Relaxed structures from a DFT study of interstitial H near the interface of amorphous Al2O3 on amorphous InGaZn4O7

They can include metastable forms and reference structures, such as a clean host or a free molecule. Learned potentials proposed many of the starting structures, and made any amorphous part.

A periodic cell (Al52Ga11HIn11O155Zn44, charge +1), relaxed in r2SCAN:
274
Lattice="11 0 0 0 11 0 0 0 25.5228" pbc="T T T"
Al 3.613 1.351 0.027
Zn 3.518 4.368 0.036
Zn 0.557 1.342 0.222
O 5.483 3.886 0.177
O 8.557 7.741 0.172
Al 10.682 4.564 0.34
Zn 2.22 7 0.427
Zn 10.507 7.885 0.443
Zn 5.085 8.629 0.398
Ga 6.636 0.493 0.521
O 7.001 9.722 0.582
In 7.563 5.812 0.688
O 3.202 8.852 0.798
Zn 8.607 2.306 1.428
O 2.98 5.587 1.423
O 6.008 7.19 1.439
O 3.921 1.883 1.686
O 10.418 1.557 1.836
O 6.856 1.369 2.122
O 7.746 3.982 2.075
O 10.851 4.457 2.131
O 0.877 7.591 2.09
In 7.747 8.451 2.13
In 5.681 3.195 2.28
Zn 4.45 6.507 2.38
Zn 1.349 5.678 2.588
O 8.699 6.597 2.567
Zn 2.359 8.905 2.65
Zn 10.719 10.896 2.811
O 9.54 9.361 2.964
O 1.669 10.688 3.026
Ga 3.044 0.958 3.051
Zn 0.33 2.773 3.176
O 4.863 4.877 3.332
Zn 10.488 7.681 3.531
In 8.941 4.817 3.648
O 3.795 7.903 3.62
O 6.95 9.582 3.661
Zn 6.315 0.616 3.85
O 2.159 2.435 3.813
O 4.402 10.984 3.808
O 5.468 2.507 4.395
Zn 5.254 8.962 4.446
O 1.95 5.461 4.451
Ga 8.649 10.016 4.613
O 10.203 3.371 4.714
In 3.428 3.842 4.681
O 10.285 0.169 4.802
Zn 5.736 5.763 4.837
O 0.935 8.383 4.838
O 9.957 6.31 5.046
Zn 2.611 7.296 5.079
Zn 1.021 10.329 5.247
O 7.561 5.021 5.279
O 7.668 0.443 5.357
O 6.357 7.394 5.576
Zn 4.319 0.566 5.679
In 0.38 4.829 5.759
O 8.927 8.646 5.817
Zn 9.439 1.581 5.918
Ga 8.133 6.866 5.922
O 4.651 4.67 6.104
O 2.467 0.274 6.171
In 6.457 3.251 6.181
O 5.043 9.773 6.211
In 10.769 7.957 6.597
O 1.847 3.593 6.669
O 3.279 7.727 6.831
Zn 6.644 10.804 6.909
O 5.415 1.472 7.045
Zn 1.536 1.667 7.015
O 8.215 2.483 7.142
Zn 5.377 8.16 7.247
O 0.592 6.176 7.435
O 0.804 9.528 7.423
Zn 2.886 9.621 7.371
O 10.729 1.501 7.599
O 8.743 6.884 7.743
Zn 4.694 5.133 7.981
O 6.26 4.047 8.217
Zn 2.364 6.813 8.227
O 6.768 9.613 8.421
Zn 9.717 2.881 8.542
Ga 1.988 3.851 8.527
O 5.602 6.769 8.548
Zn 4.248 1.2 8.569
Zn 0.075 10.847 8.625
Zn 7.007 2.352 8.779
O 2.591 2.147 8.922
Zn 7.31 5.633 8.85
Zn 10.25 5.737 8.934
O 3.869 10.316 8.923
O 3.131 5.137 9.141
In 8.363 8.511 9.156
O 8.806 4.481 9.349
O 0.411 4.027 9.423
O 9.542 10.146 9.686
O 5.699 1.407 9.932
O 2.366 7.747 9.855
O 8.572 2.053 10.075
Zn 5.708 10.236 10.06
O 10.427 7.165 10.241
O 1.175 10.984 10.256
O 7.534 7.085 10.431
Zn 5.534 7.297 10.402
In 2.855 9.631 10.68
Ga 8.574 0.376 10.806
In 2.148 1.718 10.988
Ga 1.069 7.289 11.037
Ga 8.435 3.697 11.101
Zn 3.483 5.138 11.182
O 4.767 8.86 11.249
O 7.197 10.347 11.326
Ga 5.432 2.483 11.381
O 6.614 3.92 11.353
Zn 0.411 4.416 11.373
Zn 10.802 10.003 11.405
O 3.739 3.224 11.608
Zn 8.983 6.956 11.735
O 3.473 0.336 11.829
O 9.614 4.96 11.848
O 1.706 5.798 12.041
O 4.936 6.155 11.956
O 1.194 8.819 12.053
O 9.773 0.426 12.192
O 0.728 2.681 12.171
O 9.396 8.64 12.668
Zn 6.469 5.314 12.77
O 8.458 2.673 12.894
Zn 4.736 7.868 12.972
Zn 7.74 9.589 13.013
O 5.651 1.618 13.112
Ga 10.178 1.988 13.124
Al 4.123 0.569 13.421
O 7.989 6.225 13.627
Zn 0.008 8.595 13.696
Zn 9.649 5.279 13.801
Zn 4.266 3.334 13.919
Al 1.995 6.099 13.948
O 3.021 7.544 13.905
Ga 7.096 2.43 14.102
O 6.33 8.339 14.096
Zn 1.558 2.694 14.159
O 3.214 1.722 14.298
O 6.126 4.067 14.336
O 2.683 4.471 14.251
O 0.251 6.675 14.264
O 4.216 10.015 14.336
O 0.19 1.27 14.432
O 10.542 3.751 14.4
O 7.206 10.649 14.598
O 1.23 9.646 14.837
Al 2.849 8.96 14.927
Al 7.545 7.317 14.97
Al 5.782 9.78 15.243
Al 0.359 0.016 15.566
O 7.795 1.903 15.754
O 9.005 7.822 15.861
Al 8.126 0.193 15.965
O 9.708 10.427 15.951
Al 10.741 3.765 16.118
Al 2.957 4.44 16.125
Al 5.874 4.775 16.062
O 4.309 5.689 16.065
O 1.853 6.039 16.109
Al 0.204 6.716 16.078
O 4.528 3.299 16.22
O 6.756 6.388 16.218
O 1.48 3.277 16.305
O 5.307 0.179 16.553
O 10.121 5.422 16.613
O 3.163 8.46 16.595
O 6.321 8.906 16.693
O 7.398 4.172 16.965
Al 9.702 8.972 16.966
O 0.905 0.549 17.071
Al 4.809 1.798 17.1
O 0.313 8.214 17.065
O 9.84 2.861 17.261
Al 3.497 6.696 17.286
Al 7.948 2.538 17.509
Al 1.6 2.01 17.586
Al 8.552 5.374 17.551
O 7.728 0.009 17.711
Al 6.399 7.458 17.784
Al 1.872 8.698 17.856
O 3.278 1.558 17.974
Al 6.066 10.254 17.971
O 2.829 4.691 18.067
H 1.94 5.091 18.073
O 6.162 2.337 18.179
O 4.97 6.56 18.408
O 7.76 6.604 18.564
O 2.4 7.21 18.599
O 9.473 9.438 18.669
O 2.222 10.066 18.851
O 1.062 2.894 19.02
O 8.74 1.904 19.1
Al 10.159 3.062 19.126
O 9.155 4.583 19.102
O 5.966 8.817 19.068
Al 8.928 0.142 19.235
O 5.104 0.143 19.344
Al 3.344 0.358 19.277
Al 5.806 3.063 19.721
Al 2.508 4.073 19.836
O 6.444 4.686 20.032
O 1.083 5.34 20.041
Al 5.176 5.921 20.049
O 0.726 8.437 20.115
Al 9.994 8.508 20.062
O 4.012 3.036 20.163
Al 8.162 5.635 20.157
O 10.669 0.282 20.264
Al 1.995 6.989 20.319
Al 1.171 10.174 20.434
O 9.346 6.986 20.467
O 3.567 5.53 20.63
Al 5.04 8.622 20.565
O 7.774 10.771 20.562
O 2.459 0.422 20.809
Al 6.132 0.3 20.878
O 10.437 3.071 20.97
O 3.311 8.311 20.963
O 6.024 2.043 21.153
O 5.852 7.129 21.169
Al 0.429 4.457 21.401
O 9.537 9.181 21.65
Al 10.725 1.464 21.666
O 5.31 9.947 21.669
Al 4.427 2.563 21.882
O 2.092 3.821 21.882
O 8.346 5.552 22.023
O 1.821 6.653 22.126
Al 9.031 7.3 22.195
Al 8.421 10.472 22.241
O 0.955 10.07 22.369
O 9.235 1.122 22.539
Al 3.274 5.33 22.493
Al 2.362 0.315 22.593
Al 2.975 8.057 22.749
O 4.011 1.107 22.765
O 4.706 4.058 22.817
O 1.085 1.639 22.889
O 6.843 0.296 23.003
O 10.736 4.846 22.98
O 7.626 7.944 22.995
O 4.211 6.803 23.141
Al 5.977 7.202 23.08
O 10.437 7.492 23.286
O 7.525 3.37 23.411
Al 8.907 4.593 23.361
Al 10.624 9.305 23.39
Al 5.08 10.527 23.401
O 3.261 9.827 23.485
Al 7.895 1.65 23.562
Al 1.628 3.254 23.716
Al 0.821 6.356 23.668
O 8.972 9.934 23.907
Al 6.021 4.215 24.027
O 2.253 5.04 24.023
O 5.748 8.84 24.107
O 6.545 5.87 24.209
O 1.957 7.838 24.239
Al 7.699 8.879 24.561
O 3.024 2.722 24.693
Al 2.124 9.56 25.014
O 5.042 0.398 25.092
O 0.397 3.153 25.079
O 9.06 4.721 25.143
O 0.305 9.512 25.098
O 8.01 1.468 25.287
O 0.351 6.13 25.431
O 2.165 0.326 25.459

A periodic cell (Al52Ga11HIn11O155Zn44, charge +1), relaxed in r2SCAN:
274
Lattice="11 0 0 0 11 0 0 0 25.5228" pbc="T T T"
Al 3.6 1.363 0.039
Zn 3.529 4.382 0.057
Zn 0.54 1.345 0.225
O 5.474 3.86 0.179
O 8.556 7.776 0.18
Al 10.661 4.581 0.345
Zn 2.231 6.97 0.378
Zn 5.079 8.642 0.391
Ga 6.623 0.511 0.516
Zn 10.505 7.904 0.476
O 6.991 9.741 0.578
In 7.557 5.833 0.679
O 3.195 8.851 0.792
Zn 8.602 2.309 1.431
O 2.982 5.605 1.441
O 6.003 7.209 1.441
O 3.931 1.873 1.7
O 10.411 1.562 1.844
O 6.859 1.371 2.124
O 7.744 3.99 2.067
O 10.844 4.47 2.135
O 0.869 7.599 2.09
In 7.741 8.467 2.127
In 5.683 3.196 2.284
Zn 4.456 6.515 2.39
Zn 1.347 5.693 2.585
O 8.691 6.605 2.566
Zn 2.361 8.893 2.637
Zn 10.711 10.899 2.803
O 9.54 9.361 2.969
O 1.669 10.68 3.038
Ga 3.049 0.952 3.058
Zn 0.332 2.78 3.174
O 4.859 4.877 3.338
Zn 10.482 7.676 3.526
In 8.937 4.819 3.639
O 3.797 7.91 3.626
O 6.957 9.588 3.67
O 2.159 2.431 3.813
O 4.409 10.979 3.816
Zn 6.323 0.621 3.857
O 5.486 2.506 4.396
O 1.949 5.465 4.448
Zn 5.262 8.959 4.447
Ga 8.657 10.013 4.621
O 10.199 3.373 4.709
In 3.422 3.842 4.689
O 10.295 0.162 4.802
Zn 5.741 5.751 4.841
O 0.942 8.378 4.832
O 9.952 6.317 5.043
Zn 2.619 7.292 5.081
Zn 1.055 10.328 5.174
O 7.568 5.012 5.282
O 7.682 0.442 5.368
O 6.362 7.384 5.576
Zn 4.329 0.548 5.688
In 0.376 4.829 5.747
O 8.923 8.648 5.838
Zn 9.446 1.572 5.923
Ga 8.137 6.859 5.923
O 4.661 4.655 6.111
O 2.47 0.246 6.153
In 6.471 3.241 6.186
O 5.067 9.761 6.217
O 1.848 3.581 6.631
In 10.778 7.963 6.581
O 3.287 7.713 6.837
Zn 6.664 10.784 6.917
O 5.442 1.458 7.038
Zn 1.534 1.645 6.984
O 8.236 2.489 7.155
Zn 5.367 8.144 7.247
O 0.593 6.176 7.422
Zn 2.873 9.609 7.371
O 0.824 9.484 7.461
O 10.734 1.477 7.597
O 8.744 6.859 7.75
Zn 4.712 5.124 7.987
O 6.275 4.033 8.229
Zn 2.361 6.799 8.228
Zn 9.739 2.872 8.549
Ga 2.014 3.832 8.488
O 5.633 6.76 8.548
O 6.78 9.622 8.453
Zn 4.287 1.164 8.557
Zn 0.072 10.823 8.612
O 2.602 2.105 8.823
Zn 7.032 2.339 8.789
Zn 7.329 5.609 8.856
Zn 10.258 5.74 8.912
O 3.88 10.29 8.912
O 3.137 5.12 9.122
In 8.352 8.479 9.156
O 0.425 4.006 9.371
O 8.828 4.476 9.386
O 9.541 10.108 9.683
O 5.724 1.389 9.936
O 2.394 7.685 9.885
O 8.602 2.039 10.092
Zn 5.73 10.233 10.098
O 1.193 10.917 10.232
O 10.46 7.098 10.29
Zn 5.563 7.261 10.407
O 7.564 7.059 10.459
In 2.878 9.575 10.661
Ga 8.597 0.352 10.806
In 2.2 1.647 10.872
Ga 8.446 3.685 11.12
Ga 1.102 7.244 11.08
Zn 3.497 5.11 11.199
O 4.798 8.829 11.241
Zn 0.386 4.439 11.296
Ga 5.419 2.475 11.379
O 6.626 3.887 11.376
Zn 10.801 9.906 11.367
O 7.206 10.381 11.388
O 3.704 3.173 11.455
O 3.54 0.293 11.755
Zn 9.009 6.898 11.783
O 9.628 4.903 11.934
O 0.748 2.634 12.026
O 4.965 6.124 11.958
O 1.721 5.745 12.067
O 1.216 8.789 12.079
O 9.849 0.393 12.152
O 9.43 8.634 12.651
Zn 6.503 5.294 12.782
O 8.5 2.628 12.914
Ga 10.235 1.974 13.003
Zn 4.747 7.841 12.963
Zn 7.779 9.572 13.042
O 5.627 1.645 13.162
Al 4.086 0.557 13.377
Zn 1.738 3.061 13.706
O 8.039 6.192 13.66
Zn 0.025 8.555 13.721
O 3.035 7.585 13.891
Zn 9.722 5.214 13.952
Al 2.057 6.119 14.015
O 3.074 1.73 14.11
Ga 7.163 2.383 14.133
Zn 4.396 3.21 14.095
O 6.316 8.331 14.102
O 2.915 4.55 14.179
O 10.812 3.7 14.321
O 0.284 6.672 14.29
O 6.255 4.051 14.355
O 4.215 10.052 14.352
O 10.952 1.289 14.534
O 7.238 10.65 14.627
O 1.265 9.697 14.867
Al 7.537 7.315 14.955
Al 2.881 8.96 14.962
Al 5.784 9.786 15.243
Al 0.354 10.987 15.591
Al 0.102 2.639 15.739
O 7.911 1.885 15.812
O 8.845 8.087 15.77
Al 8.149 0.145 16.023
Al 5.922 4.769 16.046
O 4.416 5.709 16.045
O 1.921 5.995 16.036
O 1.767 3.187 16.149
O 4.642 3.225 16.15
Al 3.043 4.447 16.13
Al 0.267 6.586 16.114
O 9.765 10.457 16.102
O 6.906 6.359 16.3
O 5.351 0.202 16.536
O 9.854 5.674 16.532
O 3.151 8.439 16.609
O 6.174 8.883 16.717
H 10.115 4.294 16.825
O 0.669 1.079 16.891
O 7.344 4.138 16.996
O 0.307 8.145 17.033
Al 9.705 8.92 16.979
Al 4.857 1.779 17.124
O 10.138 3.293 17.069
Al 3.495 6.492 17.414
Al 7.835 2.542 17.531
Al 8.357 5.518 17.467
Al 1.792 2.181 17.593
O 7.69 10.955 17.743
Al 1.872 8.626 17.835
Al 6.366 7.509 17.855
O 3.324 1.474 17.951
O 3.115 4.699 17.952
Al 6.033 10.235 17.983
O 6.159 2.307 18.265
O 4.978 6.603 18.475
O 2.395 7.193 18.636
O 9.008 1.885 18.741
O 7.707 6.661 18.658
O 9.488 9.411 18.673
O 2.029 10.131 18.706
O 1.157 3.012 18.971
Al 10.271 3.2 19.02
O 9.088 4.574 19.007
O 6.01 8.845 19.131
Al 8.962 0.14 19.186
Al 3.288 0.272 19.248
O 5.044 0.104 19.329
Al 2.534 4.263 19.551
Al 5.691 3.115 19.753
O 3.914 3.108 20.13
O 6.422 4.691 20.051
O 1.1 5.345 20.067
Al 8.178 5.608 20.149
Al 5.178 5.945 20.102
O 0.712 8.431 20.136
Al 9.976 8.455 20.055
O 10.632 0.294 20.258
Al 1.992 6.994 20.351
Al 1.091 10.169 20.423
O 9.409 6.912 20.483
O 7.771 10.941 20.522
O 3.548 5.584 20.645
Al 5.041 8.641 20.599
O 2.43 0.343 20.782
Al 6.089 0.352 20.86
O 10.478 3.084 20.879
O 3.297 8.351 20.971
O 5.884 2.073 21.157
O 5.837 7.156 21.221
Al 0.518 4.41 21.417
Al 10.706 1.493 21.644
O 9.427 9.168 21.587
O 5.304 9.99 21.671
Al 4.246 2.628 21.869
O 2.135 3.805 22.03
O 8.31 5.548 22.023
O 1.81 6.665 22.15
Al 9.003 7.299 22.188
Al 8.407 10.527 22.198
O 0.89 10.076 22.365
O 9.219 1.175 22.523
Al 3.253 5.345 22.529
Al 2.313 0.31 22.582
O 3.928 1.14 22.761
O 4.682 4.088 22.826
Al 2.953 8.081 22.761
O 1.049 1.642 22.881
O 6.831 0.331 22.988
O 10.736 4.834 22.961
O 7.617 7.911 23.044
Al 5.954 7.213 23.115
O 4.184 6.834 23.172
O 10.413 7.515 23.272
O 7.513 3.384 23.412
Al 8.904 4.598 23.351
Al 10.601 9.317 23.419
Al 5.055 10.567 23.394
O 3.227 9.849 23.485
Al 7.881 1.67 23.566
Al 0.788 6.373 23.67
Al 1.612 3.274 23.76
O 8.953 9.963 23.867
Al 6.002 4.212 24.026
O 2.242 5.097 24.095
O 5.731 8.876 24.099
O 6.499 5.873 24.243
O 1.914 7.875 24.241
Al 7.693 8.904 24.555
O 2.993 2.74 24.739
Al 2.103 9.575 25.031
O 5.032 0.429 25.078
O 0.364 3.159 25.093
O 9.048 4.741 25.132
O 0.277 9.545 25.12
O 8.007 1.475 25.288
O 0.315 6.152 25.433
O 2.154 0.333 25.493

A periodic cell (Al52Ga11HIn11O155Zn44, net moment 1 μB), relaxed in r2SCAN:
274
Lattice="11 0 0 0 11 0 0 0 25.5228" pbc="T T T"
Al 3.611 1.344 0.016
Zn 3.514 4.356 0.044
Zn 0.553 1.334 0.231
O 5.474 3.869 0.17
O 8.558 7.736 0.17
Al 10.678 4.553 0.338
Zn 2.209 7 0.443
Zn 5.081 8.621 0.406
Ga 6.631 0.484 0.525
Zn 10.503 7.873 0.465
O 7.003 9.714 0.585
In 7.562 5.8 0.698
O 3.197 8.854 0.797
Zn 8.603 2.293 1.438
O 2.979 5.578 1.421
O 6.002 7.185 1.434
O 3.916 1.871 1.673
O 10.41 1.538 1.827
O 6.852 1.359 2.123
O 7.73 3.968 2.066
O 10.85 4.442 2.123
O 0.878 7.578 2.083
In 7.745 8.438 2.14
In 5.67 3.181 2.289
Zn 4.452 6.491 2.387
O 8.682 6.572 2.546
Zn 1.349 5.653 2.596
Zn 2.361 8.896 2.663
Zn 10.718 10.884 2.817
O 9.544 9.339 2.976
O 1.671 10.68 3.006
Ga 3.046 0.949 3.05
Zn 0.325 2.758 3.176
O 4.861 4.862 3.339
Zn 10.505 7.67 3.537
In 8.932 4.799 3.643
O 3.802 7.895 3.616
O 6.96 9.574 3.674
Zn 6.333 0.599 3.85
O 2.156 2.424 3.804
O 4.413 10.966 3.789
O 5.451 2.478 4.414
Zn 5.243 8.976 4.447
O 1.942 5.459 4.457
Ga 8.663 10.007 4.633
O 10.188 3.351 4.709
In 3.415 3.835 4.703
O 10.298 0.158 4.805
Zn 5.739 5.768 4.835
O 0.96 8.392 4.824
O 9.947 6.326 5.031
Zn 2.622 7.279 5.079
Zn 1.049 10.342 5.244
O 7.56 5.014 5.276
O 7.68 0.441 5.362
O 6.372 7.401 5.571
Zn 4.354 0.619 5.651
In 0.364 4.821 5.766
Zn 9.449 1.597 5.902
Ga 8.148 6.863 5.92
O 8.933 8.66 5.87
O 2.503 0.301 6.148
O 4.666 4.674 6.104
In 6.468 3.259 6.184
O 5.033 9.791 6.217
In 10.804 7.984 6.587
O 1.875 3.593 6.661
O 3.307 7.726 6.821
Zn 6.651 10.804 6.913
Zn 1.535 1.672 6.985
O 5.444 1.477 7.065
O 8.226 2.486 7.147
Zn 5.398 8.154 7.234
Zn 2.952 9.642 7.331
O 0.599 6.197 7.432
O 0.854 9.552 7.41
O 10.741 1.5 7.596
O 8.714 6.841 7.749
Zn 4.699 5.138 7.973
O 6.259 4.043 8.234
Zn 2.376 6.823 8.21
O 6.776 9.607 8.423
Zn 9.719 2.887 8.529
Ga 1.994 3.851 8.517
Zn 4.251 1.212 8.565
O 5.598 6.772 8.554
Zn 0.09 10.847 8.617
Zn 7.01 2.339 8.771
Zn 7.309 5.629 8.845
Zn 10.242 5.736 8.897
O 3.886 10.327 8.929
O 2.607 2.159 8.95
O 3.134 5.141 9.14
In 8.38 8.497 9.128
O 0.413 4.03 9.409
O 8.808 4.481 9.367
O 9.553 10.139 9.687
O 2.374 7.758 9.842
O 5.703 1.405 9.941
O 8.579 2.05 10.081
Zn 5.717 10.236 10.053
O 10.416 7.162 10.222
O 1.176 10.985 10.264
O 7.533 7.097 10.438
Zn 5.542 7.31 10.401
In 2.86 9.641 10.67
Ga 8.576 0.367 10.796
In 2.147 1.723 10.993
Ga 1.061 7.298 10.996
Ga 8.44 3.697 11.101
Zn 3.509 5.14 11.136
Zn 0.399 4.414 11.344
O 4.765 8.865 11.254
O 7.194 10.356 11.337
Ga 5.448 2.475 11.389
O 6.623 3.916 11.37
Zn 10.806 10 11.4
O 3.764 3.24 11.654
Zn 8.984 6.954 11.725
O 3.462 0.341 11.845
O 9.617 4.966 11.862
O 1.708 5.803 12.003
O 4.934 6.157 11.96
O 1.186 8.802 12.05
O 9.766 0.412 12.198
O 0.723 2.689 12.174
O 9.393 8.621 12.687
Zn 6.474 5.319 12.768
O 8.464 2.677 12.912
Zn 4.737 7.873 12.966
Zn 7.745 9.591 13.013
O 5.659 1.604 13.121
Ga 10.177 1.976 13.115
Al 4.118 0.584 13.433
O 7.987 6.22 13.644
Zn 0.009 8.581 13.699
Zn 9.645 5.274 13.811
Al 2.001 6.107 13.841
Zn 4.24 3.374 13.852
O 3.023 7.546 13.907
Ga 7.089 2.433 14.108
O 6.315 8.335 14.102
Zn 1.546 2.711 14.167
O 3.214 1.755 14.296
O 6.111 4.067 14.333
O 2.665 4.506 14.263
O 0.3 6.667 14.298
O 4.205 10.027 14.346
O 0.188 1.274 14.43
O 10.558 3.762 14.41
O 7.208 10.632 14.611
O 1.224 9.648 14.831
Al 2.842 8.963 14.928
Al 7.533 7.32 14.973
Al 5.771 9.779 15.245
Al 0.361 0.02 15.563
O 7.787 1.896 15.761
O 8.966 7.856 15.87
Al 8.123 0.187 15.973
O 9.715 10.44 15.966
Al 10.745 3.777 16.126
Al 2.965 4.447 16.135
Al 5.866 4.77 16.06
O 4.316 5.698 16.069
Al 0.259 6.697 16.11
O 4.53 3.307 16.233
O 1.879 6.027 16.24
O 6.767 6.38 16.231
O 1.484 3.284 16.312
O 5.304 0.186 16.557
O 10.116 5.437 16.611
O 3.149 8.468 16.597
O 6.269 8.896 16.7
O 7.395 4.168 16.958
Al 9.704 8.975 16.966
O 0.924 0.552 17.062
Al 4.809 1.805 17.104
O 0.313 8.213 17.071
O 9.84 2.866 17.257
Al 3.479 6.697 17.285
Al 7.949 2.544 17.507
Al 8.535 5.388 17.538
Al 1.606 2.015 17.589
O 7.721 10.983 17.715
Al 6.387 7.456 17.79
Al 1.871 8.701 17.87
O 3.281 1.56 17.984
Al 6.052 10.248 17.975
O 2.856 4.652 18.101
H 1.975 5.068 18.082
O 6.166 2.334 18.185
O 4.962 6.559 18.413
O 7.75 6.605 18.573
O 2.416 7.224 18.621
O 9.481 9.435 18.672
O 2.216 10.073 18.86
O 1.052 2.884 19.024
O 8.743 1.893 19.088
Al 10.155 3.061 19.122
O 9.143 4.579 19.09
O 5.968 8.815 19.079
Al 8.924 0.132 19.234
Al 3.342 0.362 19.289
O 5.101 0.14 19.353
Al 5.802 3.055 19.727
Al 2.51 4.064 19.856
O 6.439 4.678 20.031
O 1.081 5.34 20.041
Al 5.172 5.915 20.05
O 0.728 8.437 20.121
Al 9.996 8.502 20.064
O 4.011 3.019 20.178
Al 8.159 5.631 20.153
O 10.668 0.28 20.269
Al 1.996 6.986 20.328
Al 1.168 10.174 20.446
O 9.352 6.978 20.464
O 3.568 5.521 20.64
Al 5.039 8.613 20.571
O 7.774 10.767 20.563
O 2.459 0.416 20.822
Al 6.134 0.291 20.888
O 10.424 3.073 20.967
O 3.312 8.305 20.973
O 6.029 2.036 21.158
O 5.851 7.12 21.172
Al 0.421 4.458 21.399
O 9.532 9.174 21.647
Al 10.72 1.466 21.665
O 5.312 9.936 21.673
Al 4.433 2.551 21.892
O 2.084 3.817 21.873
O 8.342 5.548 22.017
O 1.82 6.648 22.13
Al 9.031 7.295 22.193
Al 8.422 10.466 22.243
O 0.949 10.066 22.379
O 9.232 1.119 22.538
Al 3.274 5.322 22.498
Al 2.357 0.31 22.608
O 4.013 1.096 22.77
O 4.705 4.051 22.816
Al 2.977 8.048 22.758
O 1.081 1.639 22.88
O 6.842 0.289 22.997
O 10.729 4.844 22.975
O 7.626 7.939 22.995
O 4.212 6.793 23.146
Al 5.978 7.193 23.085
O 10.438 7.487 23.279
O 7.521 3.363 23.404
Al 8.899 4.591 23.36
Al 10.623 9.296 23.401
Al 5.079 10.512 23.406
O 3.263 9.812 23.483
Al 7.891 1.645 23.564
Al 1.623 3.248 23.716
Al 0.819 6.349 23.672
O 8.971 9.929 23.906
Al 6.018 4.207 24.031
O 2.247 5.03 24.018
O 5.747 8.83 24.11
O 6.55 5.86 24.204
O 1.957 7.827 24.243
Al 7.7 8.871 24.567
O 3.025 2.717 24.681
Al 2.12 9.55 25.015
O 5.04 0.385 25.088
O 0.394 3.144 25.072
O 9.058 4.713 25.136
O 0.303 9.498 25.103
O 8 1.462 25.286
O 2.16 0.325 25.415
O 0.345 6.12 25.427
